Relaxed surfaces of MgCuGa2 (Cmcm)

Miller indices refer to the conventional cell with roughly a = 4.0 Å, b = 9.3 Å, c = 7.1 Å. A slab's termination, or an adsorbate's site, needn't be the most stable one. Unless it was free, the lattice is the bulk crystal's, which may come from another functional.

A (112) slab (8 Cu, 16 Ga and 8 Mg atoms), relaxed in RPBE:
32
Lattice="5.1806 0 0 -1.9122 10.323 0 0 0 23.2983" pbc="T T F"
Ga 3.06 0.878 7.143
Cu -0.267 9.157 7.289
Ga -0.461 6.678 7.454
Mg -0.659 3.68 7.751
Ga 2.006 5.325 7.761
Mg 2.237 8.407 7.931
Ga 0.373 0.818 8.269
Cu 1.933 2.867 8.278
Cu 3.264 6.492 9.733
Ga -0.4 8.567 9.764
Mg 2.933 0.939 10.178
Ga 3.117 3.99 10.322
Ga 0.422 2.728 10.454
Mg 0.593 5.759 10.468
Cu 0.269 0.189 10.86
Ga 2.045 8.398 11.008
Ga 3.136 5.992 12.29
Cu 1.643 3.879 12.439
Ga 1.49 1.339 12.845
Mg -0.593 8.632 12.831
Ga 3.976 0.077 12.977
Mg 4.16 3.128 13.121
Ga 0.4 5.824 13.534
Cu 1.916 7.898 13.565
Cu -0.021 1.201 15.02
Ga 1.54 3.249 15.029
Mg 2.943 5.983 15.367
Mg 2.571 0.387 15.547
Ga 3.175 9.066 15.537
Ga 0.461 7.712 15.844
Cu 0.267 5.234 16.01
Ga 4.033 3.189 16.155

A (112) slab with C added as an adsorbate (1 C, 16 Cu, 32 Ga and 16 Mg atoms), relaxed in RPBE with the first 32 atoms held:
65
Lattice="10.3612 0 0 -1.9122 10.323 0 0 0 23.2983" pbc="T T F"
Ga 3.06 0.878 5.893
Ga 8.24 0.878 5.893
Cu -0.267 9.157 6.039
Cu 4.914 9.157 6.039
Ga -0.461 6.678 6.204
Ga 4.72 6.678 6.204
Mg -0.659 3.68 6.501
Mg 4.522 3.68 6.501
Ga 2.006 5.325 6.511
Ga 7.186 5.325 6.511
Mg 2.237 8.407 6.681
Mg 7.418 8.407 6.681
Ga 0.373 0.818 7.019
Ga 5.553 0.818 7.019
Cu 1.933 2.867 7.028
Cu 7.113 2.867 7.028
Cu 3.264 6.492 8.483
Cu 8.445 6.492 8.483
Ga -0.4 8.567 8.514
Ga 4.781 8.567 8.514
Mg 2.933 0.939 8.928
Mg 8.114 0.939 8.928
Ga 3.117 3.99 9.072
Ga 8.298 3.99 9.072
Ga 0.422 2.728 9.204
Ga 5.603 2.728 9.204
Mg 0.593 5.759 9.218
Mg 5.773 5.759 9.218
Cu 0.269 0.189 9.61
Cu 5.45 0.189 9.61
Ga 2.045 8.398 9.758
Ga 7.226 8.398 9.758
Ga 3.109 6.047 11.003
Ga 8.278 6.09 11
Cu 6.789 3.979 11.301
Cu 1.642 3.891 11.382
Ga 6.721 1.4 11.533
Ga 9.128 0.143 11.643
Ga 1.524 1.338 11.573
Mg -0.597 8.698 11.608
Mg 4.593 8.755 11.581
Ga 3.925 0.119 11.658
Mg 9.352 3.166 11.7
Mg 4.227 3.196 11.903
Ga 0.357 5.965 12.054
Ga 5.518 6.021 12.222
Cu 7.115 8.003 12.408
Cu 1.958 7.947 12.47
Cu 5.464 0.496 13.628
Cu 0.351 0.18 13.674
Mg 8.093 5.313 13.839
Ga 6.902 2.634 13.949
Cu 0.282 4.337 13.912
Mg 2.875 5.575 14.007
Ga 1.77 2.39 14.064
Cu 5.419 4.581 14.275
Mg 6.12 10.047 14.27
Mg 1.023 9.751 14.366
Ga 9.448 2.236 14.514
C 2.029 7.656 14.537
Ga 8.479 8.243 14.64
Ga 4.252 2.396 14.8
Ga 0.277 6.735 14.765
Ga 5.985 7.021 14.841
Ga 3.753 8.557 14.766

A (112) slab with CO added as an adsorbate (1 C, 16 Cu, 32 Ga, 16 Mg and 1 O atoms), relaxed in RPBE with the first 32 atoms held:
66
Lattice="10.3612 0 0 -1.9122 10.323 0 0 0 23.2983" pbc="T T F"
Ga 3.06 0.878 5.893
Ga 8.24 0.878 5.893
Cu -0.267 9.157 6.039
Cu 4.914 9.157 6.039
Ga -0.461 6.678 6.204
Ga 4.72 6.678 6.204
Mg -0.659 3.68 6.501
Mg 4.522 3.68 6.501
Ga 2.006 5.325 6.511
Ga 7.186 5.325 6.511
Mg 2.237 8.407 6.681
Mg 7.418 8.407 6.681
Ga 0.373 0.818 7.019
Ga 5.553 0.818 7.019
Cu 1.933 2.867 7.028
Cu 7.113 2.867 7.028
Cu 3.264 6.492 8.483
Cu 8.445 6.492 8.483
Ga -0.4 8.567 8.514
Ga 4.781 8.567 8.514
Mg 2.933 0.939 8.928
Mg 8.114 0.939 8.928
Ga 3.117 3.99 9.072
Ga 8.298 3.99 9.072
Ga 0.422 2.728 9.204
Ga 5.603 2.728 9.204
Mg 0.593 5.759 9.218
Mg 5.773 5.759 9.218
Cu 0.269 0.189 9.61
Cu 5.45 0.189 9.61
Ga 2.045 8.398 9.758
Ga 7.226 8.398 9.758
Ga 8.321 5.99 11.044
Ga 3.155 5.964 11.074
Cu 1.628 3.864 11.172
Cu 6.808 3.888 11.172
Ga 1.476 1.324 11.599
Ga 6.669 1.335 11.59
Mg -0.594 8.627 11.577
Mg 4.584 8.617 11.557
Ga 3.964 0.07 11.723
Ga 9.153 0.08 11.735
Mg 4.145 3.074 11.746
Mg 9.329 3.123 11.835
Ga 0.418 5.812 12.278
Cu 1.921 7.886 12.309
Cu 7.086 7.876 12.287
Ga 5.573 5.759 12.437
Cu 5.131 1.276 13.748
Ga 1.492 3.287 13.735
Ga 6.695 3.325 13.725
Cu -0.04 1.23 13.772
Mg 8.151 6.04 14.095
Mg 2.945 6.07 14.173
Ga 3.129 9.145 14.242
Mg 2.541 0.416 14.288
Mg 7.731 0.485 14.297
Ga 8.303 9.101 14.275
Ga 5.597 7.838 14.47
Ga 0.445 7.758 14.593
Ga 3.99 3.31 14.693
Cu 0.263 5.28 14.773
Ga 9.188 3.245 14.855
Cu 5.46 5.329 15.024
C 5.946 5.306 16.824
O 6.19 5.314 17.952

A (112) slab with CO added as an adsorbate (1 C, 16 Cu, 32 Ga, 16 Mg and 1 O atoms), relaxed in RPBE with the first 32 atoms held:
66
Lattice="10.3612 0 0 -1.9122 10.323 0 0 0 23.2983" pbc="T T F"
Ga 3.06 0.878 5.893
Ga 8.24 0.878 5.893
Cu -0.267 9.157 6.039
Cu 4.914 9.157 6.039
Ga -0.461 6.678 6.204
Ga 4.72 6.678 6.204
Mg -0.659 3.68 6.501
Mg 4.522 3.68 6.501
Ga 2.006 5.325 6.511
Ga 7.186 5.325 6.511
Mg 2.237 8.407 6.681
Mg 7.418 8.407 6.681
Ga 0.373 0.818 7.019
Ga 5.553 0.818 7.019
Cu 1.933 2.867 7.028
Cu 7.113 2.867 7.028
Cu 3.264 6.492 8.483
Cu 8.445 6.492 8.483
Ga -0.4 8.567 8.514
Ga 4.781 8.567 8.514
Mg 2.933 0.939 8.928
Mg 8.114 0.939 8.928
Ga 3.117 3.99 9.072
Ga 8.298 3.99 9.072
Ga 0.422 2.728 9.204
Ga 5.603 2.728 9.204
Mg 0.593 5.759 9.218
Mg 5.773 5.759 9.218
Cu 0.269 0.189 9.61
Cu 5.45 0.189 9.61
Ga 2.045 8.398 9.758
Ga 7.226 8.398 9.758
Ga 3.133 5.995 11.038
Ga 8.319 5.99 11.034
Cu 1.64 3.881 11.181
Cu 6.823 3.876 11.186
Ga 1.484 1.336 11.593
Ga 6.679 1.331 11.611
Mg -0.594 8.637 11.576
Mg 4.59 8.641 11.579
Ga 3.967 0.084 11.717
Ga 9.14 0.081 11.748
Mg 4.159 3.125 11.836
Mg 9.343 3.13 11.844
Ga 0.408 5.831 12.267
Ga 5.576 5.827 12.269
Cu 1.917 7.901 12.306
Cu 7.102 7.888 12.304
Cu -0.031 1.222 13.763
Cu 5.144 1.216 13.751
Ga 1.526 3.272 13.75
Ga 6.717 3.259 13.758
Mg 2.943 6.013 14.12
Mg 8.129 6.004 14.112
Mg 2.558 0.399 14.289
Ga 3.147 9.079 14.263
Ga 8.336 9.084 14.261
Mg 7.742 0.44 14.43
Ga 0.468 7.746 14.593
Ga 5.643 7.731 14.571
Cu 5.446 5.25 14.746
Cu 0.272 5.269 14.752
Ga 4.016 3.215 14.852
Ga 9.213 3.234 14.857
C 7.47 0.435 16.713
O 7.338 0.4 17.85

A (112) slab (16 Cu, 32 Ga and 16 Mg atoms), relaxed in RPBE with the first 32 atoms held:
64
Lattice="10.3612 0 0 -1.9122 10.323 0 0 0 23.2983" pbc="T T F"
Ga 3.06 0.878 5.893
Ga 8.24 0.878 5.893
Cu -0.267 9.157 6.039
Cu 4.914 9.157 6.039
Ga -0.461 6.678 6.204
Ga 4.72 6.678 6.204
Mg -0.659 3.68 6.501
Mg 4.522 3.68 6.501
Ga 2.006 5.325 6.511
Ga 7.186 5.325 6.511
Mg 2.237 8.407 6.681
Mg 7.418 8.407 6.681
Ga 0.373 0.818 7.019
Ga 5.553 0.818 7.019
Cu 1.933 2.867 7.028
Cu 7.113 2.867 7.028
Cu 3.264 6.492 8.483
Cu 8.445 6.492 8.483
Ga -0.4 8.567 8.514
Ga 4.781 8.567 8.514
Mg 2.933 0.939 8.928
Mg 8.114 0.939 8.928
Ga 3.117 3.99 9.072
Ga 8.298 3.99 9.072
Ga 0.422 2.728 9.204
Ga 5.603 2.728 9.204
Mg 0.593 5.759 9.218
Mg 5.773 5.759 9.218
Cu 0.269 0.189 9.61
Cu 5.45 0.189 9.61
Ga 2.045 8.398 9.758
Ga 7.226 8.398 9.758
Ga 3.133 5.997 11.048
Ga 8.314 5.992 11.045
Cu 1.638 3.876 11.178
Cu 6.817 3.879 11.18
Ga 1.49 1.335 11.594
Ga 6.672 1.337 11.594
Mg -0.591 8.637 11.575
Mg 4.591 8.641 11.584
Ga 3.974 0.086 11.727
Ga 9.154 0.081 11.727
Mg 4.156 3.13 11.831
Mg 9.338 3.133 11.835
Ga 0.409 5.827 12.272
Ga 5.588 5.828 12.283
Cu 1.917 7.903 12.318
Cu 7.099 7.894 12.307
Ga 1.526 3.268 13.748
Ga 6.702 3.279 13.748
Cu -0.034 1.219 13.768
Cu 5.145 1.228 13.772
Mg 2.943 6.02 14.132
Mg 8.12 6.015 14.136
Mg 2.557 0.394 14.288
Mg 7.736 0.404 14.283
Ga 3.158 9.092 14.279
Ga 8.328 9.083 14.277
Ga 0.459 7.738 14.596
Ga 5.649 7.755 14.615
Ga 4.022 3.24 14.842
Ga 9.196 3.223 14.846
Cu 0.264 5.26 14.758
Cu 5.446 5.28 14.776
